Relaxed crystal structures

SrCaBN2Cl (R3m), relaxed in r2SCAN:
{"group": "R3m", "cell": {"a": 3.948, "c": 25.48}, "sites": [["Sr", "3a", 0, 0, 0.7595], ["Ca", "3a", 0, 0, 0.2559], ["B", "3a", 0, 0, 0.0033], ["N", "3a", 0, 0, 0.0557], ["N", "3a", 0, 0, 0.9506], ["Cl", "3a", 0, 0, 0.5094]]}

SrCaBN2F (R3m), relaxed in r2SCAN:
{"group": "R3m", "cell": {"a": 3.864, "c": 22.665}, "sites": [["Sr", "3a", 0, 0, 0.7767], ["Ca", "3a", 0, 0, 0.2496], ["B", "3a", 0, 0, 0.0063], ["N", "3a", 0, 0, 0.065], ["N", "3a", 0, 0, 0.947], ["F", "3a", 0, 0, 0.5109]]}

SrCaBN2I (R3m), relaxed in r2SCAN:
{"group": "R3m", "cell": {"a": 4.053, "c": 27.532}, "sites": [["Sr", "3a", 0, 0, 0.7445], ["Ca", "3a", 0, 0, 0.2573], ["B", "3a", 0, 0, -0.0028], ["N", "3a", 0, 0, 0.0458], ["N", "3a", 0, 0, 0.9483], ["I", "3a", 0, 0, 0.503]]}

SrCaBN2Cl (Pnma), relaxed in r2SCAN:
{"group": "Pnma", "cell": {"a": 11.591, "b": 4.021, "c": 9.426}, "sites": [["Sr", "4c", 0.4125, 0.25, 0.1318], ["Ca", "4c", 0.3362, 0.25, 0.5774], ["B", "4c", 0.3311, 0.75, 0.841], ["N", "4c", 0.3044, 0.75, 0.7033], ["N", "4c", 0.3629, 0.75, 0.9784], ["Cl", "4c", 0.4237, 0.75, 0.3694]]}

SrCaBN2Cl (Pnma), relaxed in r2SCAN:
{"group": "Pnma", "cell": {"a": 12.309, "b": 4.042, "c": 8.78}, "sites": [["Ca", "4c", 0.4127, 0.25, 0.1026], ["Sr", "4c", 0.3261, 0.25, 0.5405], ["B", "4c", 0.3367, 0.75, 0.8177], ["N", "4c", 0.2734, 0.75, 0.6943], ["N", "4c", 0.3888, 0.75, 0.9525], ["Cl", "4c", 0.447, 0.75, 0.3401]]}

Sr2BN2F (Pnma), relaxed in r2SCAN:
{"group": "Pnma", "cell": {"a": 10.533, "b": 3.824, "c": 9.88}, "sites": [["Sr", "4c", 0.0539, 0.25, 0.1486], ["Sr", "4c", 0.8337, 0.25, 0.497], ["B", "4c", 0.822, 0.75, 0.2298], ["N", "4c", 0.8917, 0.75, 0.1158], ["N", "4c", 0.7441, 0.75, 0.3377], ["F", "4c", 0.0512, 0.25, 0.3978]]}

SrCaBN2Cl (Pnma), relaxed in r2SCAN:
{"group": "Pnma", "cell": {"a": 10.422, "b": 3.897, "c": 10.057}, "sites": [["Ca", "4c", 0.0537, 0.25, 0.1417], ["Sr", "4c", 0.2031, 0.25, 0.4818], ["B", "4c", 0.2084, 0.25, 0.8052], ["N", "4c", 0.1274, 0.25, 0.9119], ["N", "4c", 0.3067, 0.25, 0.7199], ["Cl", "4c", 0.444, 0.25, 0.1212]]}

SrCaBN2Cl (P21/m), relaxed in r2SCAN:
{"group": "P2_1/m", "cell": {"a": 6.853, "b": 3.948, "c": 8.774, "beta": 105.05}, "sites": [["Ca", "2e", 0.5007, 0.25, 0.253], ["Sr", "2e", 0.9987, 0.25, 0.7431], ["B", "2e", 0.7338, 0.25, -0.0029], ["N", "2e", 0.7866, 0.25, 0.1551], ["N", "2e", 0.6834, 0.25, 0.8389], ["Cl", "2e", 0.26, 0.25, 0.5015]]}
